Relaxed surfaces of MgBr2 (P-3m1)

Miller indices refer to the conventional cell with roughly a = 3.8 Å, c = 6.2 Å. A slab's termination, or an adsorbate's site, needn't be the most stable one. Unless it was free, the lattice is the bulk crystal's, which may come from another functional.

A (0001) slab (4 Br and 2 Mg atoms), relaxed in r2SCAN+rVV10:
6
Lattice="3.8282 0 0 -1.9141 3.3153 0 0 0 23.5805" pbc="T T F"
Br 1.914 1.105 7.16
Mg 0 0 8.659
Br 0 2.21 10.159
Br 1.914 1.105 13.422
Mg 0 0 14.921
Br 0 2.21 16.42
